Relaxed crystal structures

CaVSiO5 (Cc), relaxed in r2SCAN:
{"group": "Cc", "cell": {"a": 6.532, "b": 8.666, "c": 6.977, "beta": 113.83}, "sites": [["Ca", "4a", 0, 0.1664, 0.25], ["V", "4a", 0.5024, 0.0062, 0.5142], ["Si", "4a", 0.0025, 0.1834, 0.7451], ["O", "4a", 0.5069, 0.0657, 0.7464], ["O", "4a", 0.1895, 0.0653, 0.9029], ["O", "4a", 0.8168, 0.0669, 0.5824], ["O", "4a", 0.398, 0.2115, 0.379], ["O", "4a", 0.6058, 0.2093, 0.1124]]}

Cs2FeVO5 (Imma), relaxed in r2SCAN:
{"group": "Imma", "cell": {"a": 5.817, "b": 5.885, "c": 21.638}, "sites": [["Cs", "4e", 0, 0.25, 0.5596], ["Cs", "4e", 0, 0.25, 0.8095], ["Fe", "4e", 0, 0.25, 0.0491], ["V", "4e", 0, 0.25, 0.3508], ["O", "4a", 0, 0, 0], ["O", "8i", 0.2622, 0.25, 0.0984], ["O", "8h", 0, 0.0127, 0.3092]]}

Cs2FeVO5 (P21), relaxed in r2SCAN:
{"group": "P2_1", "cell": {"a": 5.5, "b": 6.07, "c": 11.55, "beta": 102.07}, "sites": [["Cs", "2a", 0.0824, 0, 0.1197], ["Cs", "2a", 0.3008, 0.464, 0.5976], ["Fe", "2a", 0.4976, 0.0091, 0.9124], ["V", "2a", 0.0733, 0.5082, 0.2724], ["O", "2a", 0.1091, 0.2707, 0.346], ["O", "2a", 0.1983, 0.7117, 0.3614], ["O", "2a", 0.2068, 0.4904, 0.1455], ["O", "2a", 0.2432, 0.0717, 0.7816], ["O", "2a", 0.4661, 0.745, 0.9852]]}

Cs2CoVO5 (P21), relaxed in r2SCAN:
{"group": "P2_1", "cell": {"a": 5.381, "b": 6.112, "c": 11.54, "beta": 101.97}, "sites": [["Cs", "2a", 0.0858, 0, 0.1221], ["Cs", "2a", 0.299, 0.4593, 0.5936], ["Co", "2a", 0.4985, 0.0066, 0.9189], ["V", "2a", 0.0658, 0.5099, 0.2681], ["O", "2a", 0.0981, 0.2728, 0.3411], ["O", "2a", 0.1953, 0.7105, 0.3582], ["O", "2a", 0.2008, 0.4919, 0.1409], ["O", "2a", 0.2576, 0.0781, 0.7836], ["O", "2a", 0.4775, 0.7447, 0.9847]]}

NaVSi2O6 (C2/c), relaxed in r2SCAN:
{"group": "C2/c", "cell": {"a": 9.657, "b": 8.705, "c": 5.296, "beta": 106.62}, "sites": [["Na", "4e", 0, 0.3013, 0.25], ["V", "4e", 0, 0.9071, 0.25], ["Si", "8f", 0.2921, 0.0912, 0.2415], ["O", "8f", 0.1165, 0.0814, 0.1477], ["O", "8f", 0.3631, 0.2577, 0.3092], ["O", "8f", 0.3526, 0.01, 0.0143]]}

NaTiVO5 (C2/c), relaxed in r2SCAN:
{"group": "C2/c", "cell": {"a": 6.831, "b": 8.861, "c": 7.142, "beta": 113.66}, "sites": [["Na", "4e", 0, 0.1795, 0.25], ["Ti", "4b", 0.5, 0, 0.5], ["V", "4e", 0, 0.1776, 0.75], ["O", "4e", 0.5, 0.0608, 0.75], ["O", "8f", 0.1948, 0.0618, 0.9095], ["O", "8f", 0.4048, 0.2095, 0.3895]]}

Rb2FeVO5 (P21), relaxed in r2SCAN:
{"group": "P2_1", "cell": {"a": 5.324, "b": 5.908, "c": 11.197, "beta": 102.49}, "sites": [["Rb", "2a", 0.0994, 0, 0.1256], ["Rb", "2a", 0.2888, 0.4432, 0.5887], ["Fe", "2a", 0.5097, 0.0043, 0.9131], ["V", "2a", 0.0531, 0.5108, 0.2709], ["O", "2a", 0.0699, 0.2622, 0.3424], ["O", "2a", 0.2125, 0.7058, 0.3645], ["O", "2a", 0.1726, 0.4855, 0.1353], ["O", "2a", 0.2663, 0.1078, 0.7771], ["O", "2a", 0.4479, 0.723, 0.9681]]}

KVTcO5 (C2/c), relaxed in r2SCAN:
{"group": "C2/c", "cell": {"a": 7.007, "b": 9.255, "c": 7.413, "beta": 114.68}, "sites": [["K", "4e", 0, 0.1728, 0.25], ["Tc", "4b", 0.5, 0, 0.5], ["V", "4e", 0, 0.1878, 0.75], ["O", "4e", 0.5, 0.0473, 0.75], ["O", "8f", 0.2005, 0.0767, 0.8988], ["O", "8f", 0.4156, 0.2035, 0.3912]]}

Rb2FeVO5 (P21), relaxed in HSE06:
{"group": "P2_1", "cell": {"a": 5.426, "b": 5.926, "c": 11.421, "beta": 102.71}, "sites": [["Rb", "2a", 0.0713, 0, 0.1215], ["Rb", "2a", 0.2726, 0.4183, 0.5857], ["Fe", "2a", 0.4924, 0.0261, 0.912], ["V", "2a", 0.0735, 0.5052, 0.2716], ["O", "2a", 0.0497, 0.2604, 0.3372], ["O", "2a", 0.2315, 0.6853, 0.37], ["O", "2a", 0.2167, 0.4678, 0.1489], ["O", "2a", 0.2251, 0.1242, 0.7875], ["O", "2a", 0.4231, 0.7655, 0.9847]]}

Rb2FeVO5 (P212121), relaxed in r2SCAN:
{"group": "P2_12_12_1", "cell": {"a": 5.328, "b": 5.91, "c": 21.851}, "sites": [["Rb", "4a", 0.0427, 0.0612, 0.3128], ["Rb", "4a", 0.529, 1.0027, 0.456], ["Fe", "4a", 0.5489, 0.0662, 0.2066], ["V", "4a", 0.9296, 0.5722, 0.3855], ["O", "4a", 0.9117, 0.3232, 0.421], ["O", "4a", 0.0467, 0.7659, 0.4326], ["O", "4a", 0.1119, 0.5465, 0.3179], ["O", "4a", 0.3667, 0.1708, 0.1388], ["O", "4a", 0.4617, 0.7849, 0.234]]}

Rb2FeVO5 (P212121), relaxed in r2SCAN:
{"group": "P2_12_12_1", "cell": {"a": 9.523, "b": 5.829, "c": 12.803}, "sites": [["Rb", "4a", 0.9257, 0.7149, 0.477], ["Rb", "4a", 0.8225, 0.2033, 0.7447], ["Fe", "4a", -0.0187, 0.2457, 0.3261], ["V", "4a", 0.1533, 0.2524, 0.557], ["O", "4a", 0.0455, 0.0094, 0.2469], ["O", "4a", 0.1232, 0.3252, 0.4252], ["O", "4a", 0.8211, 0.1527, 0.402], ["O", "4a", 0.1405, -0.0306, 0.5734], ["O", "4a", 0.0333, 0.3899, 0.6284]]}
